Relaxed structures from a DFT study of interstitial O near the interface of amorphous HfO2 on amorphous InGaZn4O7

They can include metastable forms and reference structures, such as a clean host or a free molecule. Learned potentials proposed many of the starting structures, and made any amorphous part.

A periodic cell (Ga11Hf40In11O158Zn44), relaxed in r2SCAN:
264
Lattice="11 0 0 0 11 0 0 0 26.5684" pbc="T T T"
O 4.39 8.615 0.146
O 10.954 7.113 0.558
O 2.952 6.475 0.668
In 1.466 2.51 0.851
O 6.779 8.966 0.917
O 9.719 9.491 0.879
Zn 7.342 7.105 1.115
Zn 0.157 10.779 1.057
O 6.178 5.546 1.325
Zn 5.911 1.79 1.429
O 1.288 4.474 1.481
Zn 2.86 8.365 1.454
O 1.862 9.962 1.498
O 5.173 10.977 1.528
In 7.994 10.509 1.592
O 10.86 1.568 2.032
Zn 4.43 6.02 1.971
Zn 3.329 0.059 2.153
Zn 10.172 7.926 2.179
O 7.804 1.437 2.327
O 2.629 1.859 2.478
Zn 5.539 9.141 2.503
O 5.418 3.23 2.598
O 8.911 4.126 2.676
Zn 6.936 4.365 2.696
Ga 9.304 2.36 2.78
O 8.43 7.257 2.785
O 4.242 7.803 2.881
Zn 1.478 5.18 3.22
O 3.459 5.419 3.612
O 7.048 9.955 3.582
Zn 0.991 1.843 3.718
In 3.74 3.214 3.736
O 0.123 6.516 3.652
O 10.26 9.183 3.91
O 3.997 10.587 4.011
In 9.056 5.713 4.119
Zn 5.796 0.244 4.378
O 1.725 3.528 4.443
Zn 8.213 8.688 4.444
O 9.964 1.885 4.522
O 7.105 4.886 4.622
Ga 3.624 7.049 4.605
O 2.197 8.363 4.574
Zn 10.142 10.947 4.721
Ga 0.409 7.968 4.763
O 5.031 2.062 5.037
O 1.275 0.303 5.093
Ga 2.745 10.04 5.167
Zn 6.371 3.365 5.455
O 8.284 7.206 5.668
O 5.056 7.385 5.716
Zn 1.056 4.699 5.913
O 10.058 4.971 5.863
Zn 9.569 3.079 6.105
Zn 6.539 6.151 6.088
O 8.902 10.404 6.112
O 2.389 6.109 6.248
O 6.016 10.855 6.385
Ga 1.187 1.363 6.638
O 0.101 7.95 6.571
O 7.773 2.431 6.734
Zn 5.372 8.993 6.74
Zn 4.684 1.311 6.774
Ga 7.696 0.512 6.94
O 0.467 3.008 6.921
O 5.359 4.507 6.858
O 3.302 9.504 6.885
In 9.476 6.59 7.323
O 2.858 1.143 7.396
Zn 3.724 5.314 7.447
Zn 10.212 9.58 7.37
Zn 2.005 7.694 7.53
O 0.101 0.322 7.707
O 7.634 5.543 7.959
O 6.356 8.365 8.347
In 6.598 3.665 8.393
O 5.236 2.032 8.514
Ga 2.67 10.48 8.467
Zn 0.652 3.899 8.709
O 10.694 5.58 8.725
O 9.408 8.405 8.746
O 7.701 0.286 8.757
O 2.618 4.162 8.844
O 3.503 6.937 8.812
O 1.459 9.115 8.828
Zn 3.322 2.376 9.193
Ga 0.239 0.947 9.444
Zn 4.645 8.388 9.456
Zn 5.763 0.543 9.614
In 6.744 6.477 9.595
O 4.2 10.28 9.595
O 2.046 0.808 9.828
O 10.68 2.622 9.809
In 7.715 9.355 9.803
O 5.339 4.916 9.983
In 10.952 8.963 10.309
Zn 8.26 1.377 10.439
O 7.37 3.146 10.396
In 3.281 5.55 10.393
O 10.105 10.899 10.388
Ga 10.287 5.925 10.458
O 8.435 6.136 10.868
O 6.053 8.001 10.854
O 4.053 2.128 11.059
O 0.541 7.129 11.056
O 6.908 10.998 11.111
Zn 5.568 3.396 11.306
In 3.33 0.033 11.538
O 8.942 8.873 11.494
Zn 8.394 4.297 11.656
O 10.395 4.564 11.724
Zn 10.749 2.643 11.771
O 1.605 9.818 11.909
O 2.248 4.649 11.985
O 3.726 6.888 12.085
Zn 2.074 7.974 12.161
Zn 9.388 10.64 12.242
O 9.079 1.619 12.3
Zn 2.654 2.75 12.295
O 4.71 9.73 12.546
Zn 8.332 7.387 12.554
Ga 5.189 7.935 12.586
O 1.024 1.823 12.939
Zn 6.369 10.792 12.969
O 5.152 4.083 13.101
Zn 0.48 5.492 13.085
O 6.587 7.03 13.415
O 3.798 0.933 13.533
Zn 3.435 5.235 13.514
O 8.161 4.121 13.576
O 1.414 7.1 13.738
Zn 1.014 10.875 13.689
O 6.554 1.629 13.79
Ga 8.285 2.291 13.884
O 9.598 6.66 13.874
O 10.195 9.972 13.854
Zn 6.477 5.117 14.032
O 2.929 3.284 14.266
Zn 10.789 8.141 14.344
O 7.173 9.606 14.312
Hf 4.818 2.435 14.512
Zn 3.998 10.159 14.461
O 10.91 4.253 14.638
O 4.543 8.168 14.692
O 2.101 9.637 14.826
Hf 1.169 2.722 14.976
O 9.322 1.518 15.196
Hf 9.295 5.287 15.38
O 3.105 5.742 15.389
Hf 2.569 7.683 15.43
Hf 8.782 10.313 15.4
O 1.069 0.872 15.565
O 7.304 5.943 15.643
Hf 6.527 7.874 15.558
O 5.171 3.927 15.916
O 0.655 7.755 16.148
O 8.52 8.359 16.129
O 8.206 3.771 16.228
O 4.266 10.989 16.274
O 4.747 1.394 16.351
O 10.385 9.96 16.546
O 7.534 0.435 16.572
O 1.859 3.35 16.786
Hf 1.428 10.322 16.877
O 5.346 6.54 17.02
Hf 3.418 4.673 17.091
O 5.96 9.044 17.106
Hf 8.732 2.073 17.222
O 9.801 6.021 17.179
O 2.922 8.756 17.173
Hf 6.605 4.715 17.371
Hf 10.172 8.037 17.48
Hf 5.846 0.095 17.718
O 1.954 0.756 18.109
O 10.236 3.509 18.069
Hf 4.495 7.93 18.203
O 10.139 1.01 18.281
O 7.242 2.84 18.33
O 2.97 6.218 18.317
Hf 0.904 2.344 18.53
O 4.885 4.202 18.456
O 0.424 9.395 18.615
O 7.659 5.811 18.758
O 8.81 8.664 18.941
O 4.738 9.877 19.012
O 7.477 0.246 19.066
O 2.3 3.796 19.245
Hf 9.541 5.111 19.198
O 5.122 1.481 19.28
O 0.297 6.864 19.331
Hf 9.354 10.616 19.588
O 5.634 7.401 19.848
Hf 4.178 3.222 20.09
Hf 1.839 5.674 20.092
Hf 7.191 1.976 20.341
Hf 7.663 7.694 20.293
O 8.636 3.63 20.384
Hf 1.076 8.769 20.376
O 0.61 1.994 20.521
O 2.756 7.568 20.627
O 2.397 10.313 20.586
Hf 4.36 10.962 20.602
O 10.935 4.676 20.738
O 8.977 1.121 20.867
O 8.973 6.402 20.938
O 5.888 3.422 21.116
O 10.874 10.334 21.052
O 3.324 1.673 21.195
O 3.577 5.001 21.194
O 8.343 9.512 21.309
O 6.162 0.515 21.485
Hf 9.999 2.744 21.581
Hf 4.69 7.363 21.683
Hf 1.575 0.721 21.847
O 4.714 9.426 21.922
O 10.947 7.978 22.071
O 6.713 7.961 22.167
O 1.401 5.934 22.319
Hf 10.213 5.897 22.475
O 7.852 2.532 22.678
O 5.729 5.872 22.674
Hf 6.609 10.013 22.733
Hf 9.892 9.861 22.859
O 10.834 1.147 22.956
O 1.73 3.248 22.959
Hf 6.533 4.059 22.983
O 1.614 9.721 23.017
Hf 2.953 4.673 23.146
O 10.299 3.941 23.212
O 8.273 5.48 23.444
O 3.561 7.278 23.373
Hf 1.534 7.706 23.467
O 4.618 3.469 23.638
O 8.287 10.88 23.579
O 2.364 0.987 23.792
O 8.83 8.262 23.794
Hf 7.105 7.063 24.11
O 5.722 0.59 24.264
Hf 0.535 2.469 24.494
O 10.958 6.716 24.485
O 6.058 8.88 24.519
Hf 7.755 1.502 24.665
O 10.772 9.673 24.756
Hf 4.059 1.877 24.867
Zn 9.133 4.141 24.907
O 2.46 5.666 24.869
O 7.175 3.573 24.983
Hf 1.834 10.428 25.013
O 9.541 2.096 25.117
O 5.593 6.113 25.276
O 2.142 8.408 25.291
Hf 3.905 7.16 25.482
O 2.39 2.908 25.592
O 10.98 4.105 25.748
Hf 9.847 8.092 25.651
O 3.655 0.022 25.783
O 8.19 6.984 25.921
O 0.81 0.878 26.06
Hf 5.558 10.182 26.072
O 7.285 0.393 26.335
Zn 5.902 4.397 26.277
O 5.097 2.606 26.396
Hf 1.091 5.639 26.41

A periodic cell (Ga11Hf40In11O158Zn44, charge +1, net moment 1 μB), relaxed in r2SCAN:
264
Lattice="11 0 0 0 11 0 0 0 26.5684" pbc="T T T"
O 4.4 8.61 0.147
O 10.963 7.112 0.56
O 2.963 6.465 0.666
In 1.478 2.509 0.855
O 6.784 8.968 0.929
O 9.723 9.491 0.884
Zn 7.347 7.108 1.122
Zn 0.157 10.783 1.057
O 6.185 5.548 1.321
Zn 5.919 1.794 1.439
O 1.292 4.471 1.483
Zn 2.867 8.362 1.452
O 1.875 9.966 1.452
O 5.184 10.979 1.537
In 8 10.51 1.601
O 10.865 1.567 2.032
Zn 4.437 6.014 1.974
Zn 3.334 0.055 2.148
Zn 10.18 7.925 2.181
O 7.808 1.439 2.333
O 2.637 1.854 2.479
Zn 5.543 9.14 2.517
O 5.422 3.236 2.601
O 8.919 4.128 2.669
Zn 6.946 4.367 2.688
Ga 9.31 2.363 2.777
O 8.436 7.258 2.788
O 4.242 7.8 2.878
Zn 1.481 5.179 3.222
O 3.461 5.417 3.61
O 7.051 9.957 3.591
Zn 0.995 1.841 3.716
In 3.741 3.215 3.734
O 0.126 6.516 3.652
O 10.263 9.184 3.911
O 4.001 10.581 4.007
In 9.066 5.71 4.115
Zn 5.795 0.251 4.374
O 1.727 3.525 4.444
Zn 8.216 8.679 4.433
O 9.965 1.887 4.521
O 7.115 4.886 4.616
Ga 3.622 7.048 4.599
O 2.198 8.364 4.567
Zn 10.14 10.95 4.714
Ga 0.412 7.969 4.763
O 5.03 2.062 5.038
O 1.278 0.304 5.09
Ga 2.745 10.04 5.163
Zn 6.37 3.367 5.436
O 8.291 7.205 5.668
O 5.056 7.386 5.708
Zn 1.06 4.694 5.909
O 10.065 4.97 5.864
Zn 9.57 3.078 6.1
Zn 6.545 6.154 6.069
O 8.908 10.416 6.115
O 2.39 6.107 6.241
O 6.013 10.862 6.388
Ga 1.19 1.362 6.634
O 0.108 7.955 6.573
O 7.77 2.434 6.734
Zn 5.378 8.999 6.711
Zn 4.681 1.318 6.775
Ga 7.695 0.516 6.934
O 0.464 3.002 6.924
O 5.367 4.51 6.851
O 3.293 9.503 6.884
In 9.489 6.585 7.315
O 2.859 1.147 7.403
Zn 3.727 5.311 7.429
Zn 10.205 9.579 7.359
Zn 2.007 7.698 7.519
O 0.134 0.297 7.714
O 7.654 5.528 7.95
O 6.364 8.369 8.321
In 6.609 3.656 8.371
O 5.227 2.04 8.528
Ga 2.659 10.48 8.464
Zn 0.654 3.904 8.704
O 10.714 5.598 8.732
O 9.41 8.405 8.745
O 7.699 0.289 8.754
O 2.621 4.162 8.845
O 3.512 6.939 8.79
O 1.481 9.095 8.859
Zn 3.316 2.373 9.19
Ga 0.236 0.949 9.441
Zn 4.643 8.402 9.402
Zn 5.759 0.527 9.59
In 6.747 6.476 9.557
O 4.193 10.286 9.592
O 2.044 0.813 9.838
O 10.674 2.624 9.797
In 7.715 9.357 9.787
O 5.334 4.929 9.979
In 10.943 8.96 10.298
Zn 8.239 1.373 10.434
O 7.357 3.145 10.387
In 3.28 5.572 10.373
O 10.112 10.898 10.393
Ga 10.281 5.93 10.459
O 6.051 7.999 10.81
O 8.424 6.145 10.863
O 4.025 2.135 11.101
O 0.503 7.145 11.112
O 6.886 10.998 11.106
Zn 5.551 3.404 11.268
In 3.316 0.045 11.536
O 8.921 8.885 11.491
Zn 8.383 4.298 11.627
O 10.379 4.562 11.721
Zn 10.717 2.639 11.754
O 1.608 9.828 11.948
O 2.213 4.701 11.956
O 3.714 6.894 12.095
Zn 2.566 2.809 12.214
Zn 2.054 7.976 12.198
Zn 9.385 10.641 12.239
O 9.06 1.616 12.29
Zn 8.336 7.392 12.542
Ga 5.199 7.936 12.5
O 4.688 9.712 12.521
O 1.008 1.814 12.914
Zn 6.338 10.806 12.957
O 5.143 4.119 13.078
Zn 0.434 5.517 13.086
O 6.566 7.077 13.411
Zn 3.369 5.279 13.51
O 3.825 0.879 13.618
O 8.153 4.131 13.555
Zn 0.996 10.855 13.685
O 6.536 1.653 13.777
O 1.415 7.092 13.789
Ga 8.27 2.301 13.864
O 9.595 6.662 13.87
O 10.17 9.962 13.863
Zn 6.489 5.157 13.966
O 2.895 3.285 14.184
O 7.103 9.64 14.336
Hf 4.798 2.51 14.417
Zn 10.784 8.144 14.363
Zn 3.953 10.1 14.413
O 10.891 4.241 14.642
O 4.496 8.203 14.762
Hf 1.147 2.7 14.941
O 2.081 9.627 14.867
O 9.29 1.514 15.175
Hf 9.274 5.282 15.369
O 3.098 5.727 15.412
Hf 8.736 10.321 15.384
O 1.019 0.851 15.545
Hf 2.56 7.667 15.502
O 7.265 5.924 15.614
Hf 6.491 7.87 15.563
O 5.104 3.842 15.942
O 8.476 8.347 16.109
O 8.19 3.77 16.224
O 0.64 7.846 16.196
O 4.245 0.06 16.348
O 4.882 1.25 16.29
O 7.559 0.432 16.624
O 10.294 9.973 16.58
O 1.889 3.284 16.743
Hf 1.331 10.282 16.866
O 5.36 6.555 17.034
Hf 3.4 4.638 17.116
O 5.928 9.075 17.101
Hf 8.758 2.087 17.214
O 9.8 6.028 17.153
O 2.904 8.788 17.229
Hf 6.602 4.705 17.376
Hf 10.099 8.039 17.488
Hf 5.954 0.048 17.858
O 10.268 3.514 18.038
O 1.951 0.718 18.063
Hf 4.479 7.916 18.241
O 10.148 1.02 18.292
O 7.259 2.794 18.338
O 2.971 6.228 18.295
Hf 0.917 2.318 18.514
O 4.894 4.2 18.464
O 7.673 5.757 18.731
O 0.328 9.416 18.661
O 8.757 8.668 18.934
O 7.49 0.193 19.146
O 4.777 9.84 19.076
O 2.322 3.803 19.182
Hf 9.556 5.099 19.194
O 5.12 1.457 19.276
O 0.308 6.866 19.33
Hf 9.414 10.594 19.609
O 5.659 7.387 19.861
Hf 4.19 3.219 20.102
Hf 1.846 5.668 20.087
Hf 7.673 7.714 20.339
Hf 7.225 1.978 20.385
O 8.671 3.625 20.376
Hf 1.087 8.759 20.382
O 0.649 1.987 20.506
O 2.787 7.564 20.595
O 2.405 10.31 20.586
Hf 4.363 10.959 20.637
O 10.964 4.666 20.723
O 9.021 1.123 20.865
O 8.987 6.396 20.925
O 5.904 3.428 21.107
O 10.903 10.336 21.079
O 3.335 1.676 21.205
O 3.563 4.965 21.189
O 8.384 9.504 21.321
O 6.168 0.523 21.503
Hf 10.047 2.747 21.574
Hf 4.702 7.383 21.697
Hf 1.588 0.714 21.867
O 4.711 9.439 21.962
O 10.965 7.981 22.069
O 6.718 7.988 22.189
O 1.413 5.938 22.31
Hf 10.221 5.901 22.479
O 7.845 2.533 22.655
O 5.741 5.881 22.653
Hf 6.61 10.035 22.773
Hf 9.905 9.867 22.879
O 10.846 1.156 22.955
O 1.724 3.238 22.955
Hf 6.539 4.07 22.984
O 1.631 9.72 23.033
Hf 2.947 4.664 23.148
O 10.303 3.951 23.204
O 8.28 5.493 23.439
O 3.566 7.272 23.374
Hf 1.541 7.703 23.482
O 4.623 3.473 23.634
O 8.302 10.895 23.583
O 2.378 0.982 23.803
O 8.841 8.272 23.805
Hf 7.117 7.07 24.125
O 5.736 0.581 24.263
Hf 0.543 2.465 24.505
O 10.957 6.716 24.48
O 6.07 8.883 24.538
Hf 7.759 1.51 24.678
O 10.787 9.675 24.77
Hf 4.07 1.881 24.873
Zn 9.146 4.149 24.905
O 2.456 5.67 24.863
O 7.19 3.581 24.974
Hf 1.853 10.425 25.037
O 9.549 2.101 25.112
O 5.603 6.106 25.265
O 2.152 8.401 25.302
Hf 3.914 7.154 25.487
O 2.405 2.915 25.593
O 10.989 4.106 25.743
Hf 9.855 8.095 25.663
O 3.672 0.03 25.795
O 8.197 6.986 25.928
O 0.818 0.887 26.06
Hf 5.567 10.183 26.091
O 7.3 0.394 26.338
Zn 5.916 4.399 26.278
O 5.124 2.603 26.392
Hf 1.1 5.636 26.416

A periodic cell (Ga11Hf40In11O158Zn44, charge +2), relaxed in r2SCAN:
264
Lattice="11 0 0 0 11 0 0 0 26.5684" pbc="T T T"
O 4.403 8.616 0.131
O 10.953 7.117 0.562
O 2.955 6.475 0.666
In 1.44 2.525 0.86
O 9.706 9.489 0.894
O 6.754 8.957 0.951
Zn 7.339 7.109 1.134
Zn 0.131 10.791 1.053
O 6.177 5.548 1.327
Zn 5.925 1.793 1.442
Zn 2.864 8.371 1.447
O 1.883 9.987 1.35
O 1.277 4.485 1.482
O 5.186 10.983 1.517
In 7.987 10.499 1.623
O 10.842 1.567 2.033
Zn 4.422 6.018 1.981
Zn 3.324 0.069 2.114
Zn 10.161 7.92 2.189
O 7.786 1.442 2.324
O 2.621 1.856 2.47
Zn 5.516 9.148 2.546
O 5.395 3.246 2.572
O 8.893 4.129 2.678
Zn 6.926 4.368 2.708
Ga 9.288 2.364 2.788
O 8.414 7.261 2.791
O 4.219 7.802 2.876
Zn 1.463 5.186 3.224
O 3.452 5.413 3.609
O 0.108 6.523 3.647
O 7.037 9.959 3.595
Zn 0.978 1.843 3.718
In 3.721 3.216 3.736
O 10.251 9.187 3.911
O 3.992 10.574 3.972
In 9.047 5.717 4.124
Zn 5.78 0.254 4.382
O 1.709 3.53 4.435
O 9.95 1.884 4.524
Zn 8.212 8.716 4.491
O 7.089 4.882 4.619
Ga 3.6 7.038 4.619
O 2.186 8.368 4.558
Zn 10.143 10.95 4.727
Ga 0.401 7.971 4.763
O 5.021 2.07 5.024
O 1.275 0.308 5.083
Ga 2.745 10.043 5.152
Zn 6.37 3.361 5.471
O 8.269 7.199 5.671
O 5.052 7.389 5.7
Zn 1.049 4.7 5.911
O 10.051 4.973 5.862
Zn 9.565 3.08 6.11
Zn 6.527 6.151 6.088
O 8.884 10.386 6.099
O 2.392 6.112 6.229
O 6.002 10.866 6.383
Ga 1.183 1.366 6.632
O 0.096 7.946 6.57
O 7.765 2.429 6.733
Zn 5.367 8.996 6.724
Zn 4.675 1.326 6.773
Ga 7.691 0.509 6.93
O 0.464 3.011 6.92
O 5.356 4.511 6.86
O 3.299 9.509 6.871
In 9.473 6.584 7.324
O 2.853 1.146 7.391
Zn 3.713 5.309 7.444
Zn 10.209 9.578 7.364
Zn 1.996 7.697 7.522
O 0.09 0.323 7.694
O 7.632 5.535 7.955
O 6.355 8.365 8.332
In 6.594 3.663 8.398
O 5.218 2.04 8.525
Ga 2.666 10.483 8.456
O 7.696 0.288 8.748
Zn 0.644 3.898 8.71
O 10.698 5.587 8.729
O 9.404 8.402 8.741
O 2.613 4.163 8.85
O 3.494 6.939 8.798
O 1.458 9.118 8.824
Zn 3.31 2.374 9.199
Ga 0.23 0.946 9.431
Zn 4.639 8.392 9.417
Zn 5.761 0.531 9.588
In 6.742 6.477 9.582
O 4.192 10.281 9.595
O 2.04 0.813 9.822
O 10.668 2.618 9.804
In 7.718 9.357 9.789
O 5.331 4.924 9.991
In 10.945 8.956 10.293
Zn 8.252 1.375 10.432
O 7.358 3.143 10.399
In 3.274 5.565 10.384
O 10.106 10.892 10.382
Ga 10.282 5.925 10.461
O 6.045 8.009 10.831
O 8.426 6.139 10.87
O 4.032 2.122 11.097
O 0.528 7.135 11.073
O 6.893 10.996 11.097
Zn 5.558 3.398 11.3
In 3.318 0.038 11.527
O 8.928 8.878 11.494
Zn 8.389 4.295 11.647
O 10.389 4.561 11.723
Zn 10.732 2.636 11.763
O 1.613 9.825 11.926
O 2.236 4.679 11.983
O 3.72 6.896 12.095
Zn 2.059 7.975 12.174
Zn 9.404 10.636 12.235
O 9.069 1.61 12.294
Zn 2.604 2.784 12.258
Zn 8.33 7.387 12.548
Ga 5.2 7.933 12.532
O 4.713 9.73 12.552
O 1.018 1.822 12.935
Zn 6.396 10.794 12.952
O 5.156 4.091 13.104
Zn 0.474 5.494 13.079
O 6.565 7.052 13.424
Zn 3.431 5.248 13.506
O 3.795 0.877 13.598
O 8.163 4.122 13.574
Zn 1.022 10.869 13.688
O 6.545 1.63 13.786
O 1.406 7.099 13.758
Ga 8.281 2.292 13.871
O 9.586 6.662 13.874
O 10.196 9.973 13.859
Zn 6.49 5.13 14.015
O 2.932 3.265 14.231
Zn 10.777 8.142 14.335
O 7.154 9.618 14.323
Zn 4.023 10.128 14.44
Hf 4.822 2.461 14.496
O 10.918 4.253 14.643
O 4.52 8.223 14.738
O 2.113 9.639 14.837
Hf 1.169 2.713 14.968
O 9.314 1.522 15.187
Hf 9.298 5.283 15.374
O 3.125 5.745 15.385
Hf 8.775 10.328 15.39
Hf 2.551 7.679 15.452
O 1.051 0.865 15.564
O 7.299 5.941 15.637
Hf 6.539 7.879 15.56
O 5.163 3.895 15.931
O 8.509 8.361 16.124
O 8.207 3.779 16.236
O 0.644 7.804 16.159
O 4.778 1.332 16.334
O 4.248 10.994 16.276
O 7.543 0.441 16.583
O 10.349 9.975 16.568
O 1.885 3.332 16.773
Hf 1.397 10.31 16.875
O 5.351 6.539 17.021
Hf 3.425 4.669 17.095
O 5.961 9.047 17.111
Hf 8.746 2.079 17.213
O 9.805 6.025 17.173
O 2.909 8.765 17.196
Hf 6.613 4.723 17.377
Hf 10.143 8.039 17.483
Hf 5.882 0.074 17.752
O 1.956 0.739 18.103
O 10.257 3.512 18.064
Hf 4.491 7.928 18.208
O 10.143 1.018 18.295
O 7.251 2.828 18.329
O 2.969 6.222 18.306
Hf 0.916 2.335 18.53
O 4.894 4.206 18.462
O 0.385 9.405 18.632
O 7.674 5.813 18.767
O 8.796 8.658 18.946
O 4.743 9.868 19.025
O 7.48 0.222 19.081
O 2.313 3.794 19.236
Hf 9.561 5.105 19.2
O 5.127 1.474 19.279
O 0.301 6.86 19.337
Hf 9.375 10.602 19.594
O 5.639 7.39 19.845
Hf 4.183 3.218 20.09
Hf 1.851 5.673 20.086
Hf 7.202 1.973 20.325
Hf 7.668 7.668 20.289
O 8.646 3.624 20.382
Hf 1.082 8.765 20.371
O 0.625 1.987 20.524
O 2.768 7.567 20.621
O 2.406 10.304 20.606
Hf 4.367 10.959 20.613
O 10.951 4.669 20.739
O 8.983 1.119 20.866
O 8.977 6.384 20.962
O 5.9 3.409 21.116
O 10.887 10.334 21.064
O 3.332 1.67 21.205
O 3.592 5.001 21.191
O 8.36 9.507 21.319
O 6.176 0.517 21.487
Hf 10.013 2.737 21.576
Hf 4.7 7.364 21.677
Hf 1.583 0.715 21.86
O 4.731 9.421 21.929
O 10.968 7.977 22.07
O 6.728 7.951 22.161
O 1.413 5.933 22.318
Hf 10.24 5.902 22.479
O 7.878 2.535 22.701
O 5.766 5.868 22.665
Hf 6.645 10 22.707
Hf 9.921 9.848 22.871
O 10.841 1.157 22.967
O 1.751 3.251 22.974
Hf 6.528 4.046 22.969
Hf 2.97 4.692 23.145
O 1.599 9.734 23.051
O 10.328 3.939 23.209
O 3.575 7.249 23.37
O 8.295 5.45 23.497
Hf 1.552 7.709 23.47
O 4.628 3.476 23.641
O 8.309 10.87 23.587
O 2.371 0.987 23.812
O 8.857 8.237 23.786
Hf 7.117 7.069 24.115
O 5.742 0.615 24.27
Hf 0.562 2.471 24.498
O 10.977 6.721 24.488
O 6.092 8.89 24.51
Hf 7.744 1.466 24.671
O 10.772 9.68 24.787
Hf 4.058 1.878 24.857
Zn 9.133 4.111 24.871
O 2.468 5.656 24.874
O 7.173 3.552 24.997
O 9.533 2.14 25.125
Hf 1.84 10.425 25.06
O 5.608 6.108 25.272
O 2.161 8.401 25.29
Hf 3.909 7.145 25.487
O 2.419 2.902 25.617
O 10.996 4.101 25.74
Hf 9.854 8.094 25.663
O 3.68 0.037 25.784
O 8.172 7.02 25.938
O 0.791 0.903 26.052
Hf 5.57 10.18 26.064
O 7.314 0.357 26.335
Zn 5.923 4.416 26.282
O 5.159 2.616 26.391
Hf 1.093 5.646 26.412
